Relaxed structures from a DFT study of the aqueous cleavage of the Sn-O bond of Sn(OH)3-OSn(OH)3 (a cluster model of SnO2) by OH⁻; 6 further explicit waters, hydrolysis

They can include metastable forms and fragments. Learned potentials proposed many of the starting structures.

The reactants' complex (19 H, 14 O and 2 Sn atoms, charge -1, singlet), relaxed in B3LYP-D4 in a continuum of water:
35
pbc="F F F"
O 2.052 2.217 -0.901
Sn 0.49 1.846 0.385
O -1.232 1.453 1.733
O 1.655 1.38 2.005
O 0.579 -0.244 -0.02
Sn -0.793 -1.857 0.165
O 0.661 -2.979 1.085
O -2.308 -3.221 0.128
O -0.321 -2.284 -1.783
O -2.291 -0.349 -0.621
O 1.427 -1.177 3.099
O -0.888 1.775 -1.173
O -0.234 0.007 -3.287
O 2.374 -0.135 -2.202
O -1.366 -1.057 1.985
O 0.107 3.791 0.878
H 2.843 2.469 -0.4
H -2.067 1.786 1.366
H 1.595 2.072 2.682
H 1.304 -3.308 0.438
H -2.73 -3.275 0.999
H -0.862 -3.02 -2.107
H -2.732 -0.675 -1.421
H 1.512 -0.289 2.676
H 1.338 -1.817 2.356
H 1.223 -0.401 -0.749
H -1.839 0.523 -0.88
H -0.467 0.695 -2.625
H -0.355 -0.844 -2.794
H 2.406 0.774 -1.809
H 1.576 -0.1 -2.773
H -0.639 -1.19 2.623
H -1.36 0.433 1.877
H -1.342 2.622 -1.301
H 0.683 4.378 0.363

The products' complex (19 H, 14 O and 2 Sn atoms, charge -1, singlet), relaxed in B3LYP-D4 in a continuum of water:
35
pbc="F F F"
O 1.904 2.519 -1.34
Sn 0.834 2.039 0.343
O -0.449 1.487 2.085
O 2.343 2.499 1.633
O 1.389 0.089 0.249
Sn -1.601 -1.976 0.64
O -0.386 -1.825 -0.986
O -3.254 -3.098 0.42
O -2.595 -0.283 0.025
O -0.422 -3.435 1.494
O 1.907 -1.934 2.052
O -0.948 1.539 -0.88
O -0.371 0.023 -2.981
O 2.245 0.797 -3.333
O -1.307 -0.913 2.347
O -0.022 3.881 0.551
H 1.729 3.431 -1.621
H -1.213 2.076 2.193
H 2.082 2.314 2.548
H 0.23 -2.574 -1.031
H -3.081 -4.012 0.696
H -3.149 -0.463 -0.75
H -0.254 -4.165 0.877
H 1.146 -2.534 1.879
H 1.738 -1.163 1.458
H 0.801 -0.445 -0.322
H -0.702 1.08 -1.741
H -0.367 -0.741 -2.353
H 0.582 0.207 -3.167
H 2.168 1.453 -2.581
H 2.892 0.142 -3.031
H -0.685 -1.373 2.934
H -0.792 0.528 2.168
H -1.592 0.881 -0.453
H -0.803 3.947 -0.02
